Relaxed surfaces of AgCu2O4 (C2/m)

Miller indices refer to the conventional cell with roughly a = 11.4 Å, b = 2.8 Å, c = 5.3 Å, beta = 108.2°. A slab's termination, or an adsorbate's site, needn't be the most stable one. Unless it was free, the lattice is the bulk crystal's, which may come from another functional.

A (100) slab (2 Ag, 4 Cu and 8 O atoms), relaxed in r2SCAN:
14
Lattice="2.7932 0 0 0 5.324 0 0 0 22.9305" pbc="T T F"
O 0 0.332 7.207
O 0 3.275 7.337
Cu 1.397 4.463 7.299
Ag 0 1.74 8.742
O 0 0.228 10.156
O 0 3.127 10.295
Cu 1.397 4.361 10.265
O 1.397 3.889 12.635
Cu 0 2.655 12.665
O 1.397 1.464 12.774
Ag 1.397 5.276 14.189
Cu 0 2.553 15.631
O 1.397 3.741 15.593
O 1.397 1.36 15.723

A (100) slab with F added as an adsorbate (6 Ag, 12 Cu, 1 F and 24 O atoms), relaxed in r2SCAN with the first 21 atoms held:
43
Lattice="2.7932 5.324 0 -5.5863 5.324 0 0 0 22.9305" pbc="T T F"
O 0 0.332 5.957
Cu -4.19 4.463 6.049
Cu -1.397 4.463 6.049
Cu 1.397 4.463 6.049
O -2.793 5.656 5.957
O 0 5.656 5.957
O -2.793 3.275 6.087
O 0 3.275 6.087
O -2.793 8.599 6.087
Ag 0 1.74 7.492
Ag -2.793 7.064 7.492
Ag 0 7.064 7.492
O 0 0.228 8.906
O -2.793 5.552 8.906
O 0 5.552 8.906
O -2.793 3.127 9.045
O 0 3.127 9.045
Cu -4.19 4.361 9.015
Cu -1.397 4.361 9.015
Cu 1.397 4.361 9.015
O -2.793 8.451 9.045
Cu -0.009 2.635 11.434
O -1.403 3.869 11.405
O 1.39 3.86 11.404
Cu -2.803 7.954 11.416
Cu -0.009 7.962 11.415
O -1.411 9.187 11.398
O -1.408 1.445 11.492
O -4.202 6.759 11.493
O -1.402 6.764 11.487
Ag -4.205 5.281 12.926
Ag -1.427 5.274 12.928
Ag 1.373 5.279 12.93
O -1.454 3.771 14.322
O 1.377 3.776 14.331
O -4.201 6.696 14.402
O -1.436 6.702 14.432
O 1.334 6.693 14.419
Cu -2.827 7.905 14.363
Cu -0.043 7.9 14.364
O -1.433 9.1 14.352
Cu -0.038 2.58 14.598
F -0.024 2.624 16.436
